Relaxed structures from a DFT study of the aqueous oxidation of the Si-Si bond of SiH2(OH)-SiH(SiH3)2 (a cluster model of silicon) by peracetic acid; 3 further explicit waters, multistep oxidation

They can include metastable forms and fragments. Learned potentials proposed many of the starting structures.

The reactants' complex (2 C, 20 H, 7 O and 4 Si atoms, singlet), relaxed in B3LYP-D4 in a continuum of water:
33
pbc="F F F"
O -2.619 1.02 0.151
Si -3.193 -0.294 -0.693
Si -1.446 -1.78 -1.214
Si -0.167 -0.909 -2.98
Si -0.15 -2.226 0.692
O 1.502 2.167 0.402
O 1.928 0.987 -0.292
C 2.998 0.413 0.295
C 3.42 -0.807 -0.469
O 3.524 0.85 1.296
O -0.706 2.687 -0.833
O -1.916 0.545 2.644
O 0.612 1.473 2.996
H -0.61 2.476 -1.775
H -4.244 -0.989 0.1
H -3.811 0.249 -1.929
H -2.038 -3.072 -1.675
H -0.942 -1.004 -4.247
H 1.107 -1.656 -3.156
H 0.156 0.521 -2.741
H -0.999 -2.821 1.758
H 0.932 -3.191 0.365
H 0.468 -0.987 1.219
H -2.349 0.866 1.107
H 3.442 -1.659 0.226
H 4.443 -0.642 -0.843
H 2.75 -1.025 -1.308
H -1.417 2.079 -0.504
H 0.633 2.361 -0.102
H -0.994 0.878 2.804
H -2.474 1.019 3.279
H 0.962 1.696 2.106
H 1.199 0.773 3.321

The products' complex (2 C, 20 H, 7 O and 4 Si atoms, singlet), relaxed in B3LYP-D4 in a continuum of water:
33
pbc="F F F"
O 1.999 -1.614 -0.291
Si 1.958 -0.48 0.898
Si -1.012 0.118 1.738
Si -1.193 -1.856 3.012
Si -1.329 2.007 3.099
O 0.48 0.221 1.014
O -0.835 1.029 -2.011
C 0.15 1.853 -1.706
C -0.298 3.087 -0.98
O 1.323 1.651 -2.015
O 2.327 -0.773 -2.792
O -0.315 -2.978 -1.049
O -0.374 -1.3 -3.168
H 0.481 -2.56 -0.648
H 2.239 -1.196 2.162
H 2.938 0.59 0.624
H -2.043 0.088 0.667
H -0.912 -3.054 2.175
H -0.24 -1.845 4.152
H -2.576 -1.962 3.55
H -1.213 3.269 2.322
H -0.307 2.024 4.181
H -2.677 1.954 3.725
H 2.046 0.155 -2.607
H 0.52 3.481 -0.364
H -0.564 3.847 -1.734
H -1.187 2.891 -0.368
H 2.172 -1.319 -1.236
H 1.51 -1.153 -3.175
H -1.019 -1.543 -3.849
H -1.024 -2.852 -0.4
H -0.551 0.188 -2.493
H -0.471 -1.966 -2.435

An intermediate (2 C, 20 H, 7 O and 4 Si atoms, singlet), relaxed in B3LYP-D4 in a continuum of water:
33
pbc="F F F"
O -2.318 -0.122 0.432
Si -1.465 -1.483 -0.206
Si -0.347 -1.461 -2.308
Si -1.192 0.379 -3.495
Si 1.994 -1.369 -2.397
O 0.123 -0.679 0.366
O 0.083 -0.341 1.796
C 1.274 -0.342 2.402
C 2.474 -0.826 1.659
O 1.278 0.079 3.555
O 0.693 1.958 -0.166
O -1.476 2.149 1.201
O -0.749 2.052 3.682
H -3.268 -0.146 0.245
H -2.746 -2.022 -0.876
H -1.265 -2.618 0.744
H -0.787 -2.68 -3.055
H -2.677 0.437 -3.411
H -0.823 0.352 -4.938
H -0.662 1.648 -2.923
H 2.612 -2.43 -1.555
H 2.488 -0.054 -1.908
H 2.504 -1.551 -3.785
H -1.476 1.803 4.274
H 2.681 -0.143 0.821
H 3.332 -0.854 2.339
H 2.282 -1.818 1.227
H 0.595 2.235 -1.09
H 0.6 0.974 -0.175
H -1.855 1.225 0.93
H -0.607 2.215 0.662
H -0.087 1.328 3.763
H -1.214 2.103 2.19

An intermediate (2 C, 20 H, 7 O and 4 Si atoms, singlet), relaxed in B3LYP-D4 in a continuum of water:
33
pbc="F F F"
O 2.529 0.744 0.446
Si 0.901 1.312 -0.644
Si -0.188 -0.735 -0.215
Si -1.409 -1.446 -2.089
Si -1.658 -0.544 1.603
O -0.343 1.992 -1.775
O -1.592 2.107 -1.063
C -2.647 2.28 -1.881
C -3.921 2.322 -1.089
O -2.554 2.364 -3.089
O 3.694 -1.618 -0.228
O 2.159 0.141 3.009
O 2.994 -2.389 2.388
H 2.363 0.594 1.425
H 0.782 2.376 0.379
H 1.861 1.423 -1.765
H 0.794 -1.802 0.129
H -2.637 -0.628 -2.265
H -0.601 -1.341 -3.334
H -1.828 -2.866 -1.935
H -2.795 0.352 1.273
H -0.96 0.018 2.793
H -2.212 -1.871 1.992
H 4.637 -1.636 -0.459
H -3.738 2.516 -0.025
H -4.582 3.09 -1.515
H -4.414 1.342 -1.194
H 2.992 -0.077 0.135
H 3.244 -2.084 -0.951
H 2.286 -3.05 2.348
H 1.221 0.151 3.254
H 3.235 -2.219 1.45
H 2.389 -0.816 2.891

A reactant or product on its own (10 H, 2 O and 4 Si atoms, singlet), relaxed in B3LYP-D4 in a continuum of water:
16
pbc="F F F"
O 1.321 1.92 1.498
Si 1.108 0.394 2.088
O 0.859 -0.687 0.883
Si 0.095 -0.968 -0.566
Si -2.193 -1.366 -0.193
Si 0.41 0.866 -2.007
H 2.133 2.136 1.012
H -0.094 0.487 2.94
H 2.301 -0.061 2.832
H 0.725 -2.178 -1.158
H -2.872 -1.642 -1.488
H -2.822 -0.17 0.427
H -2.398 -2.528 0.712
H 1.85 1.233 -2.084
H -0.354 2.046 -1.524
H -0.069 0.518 -3.371
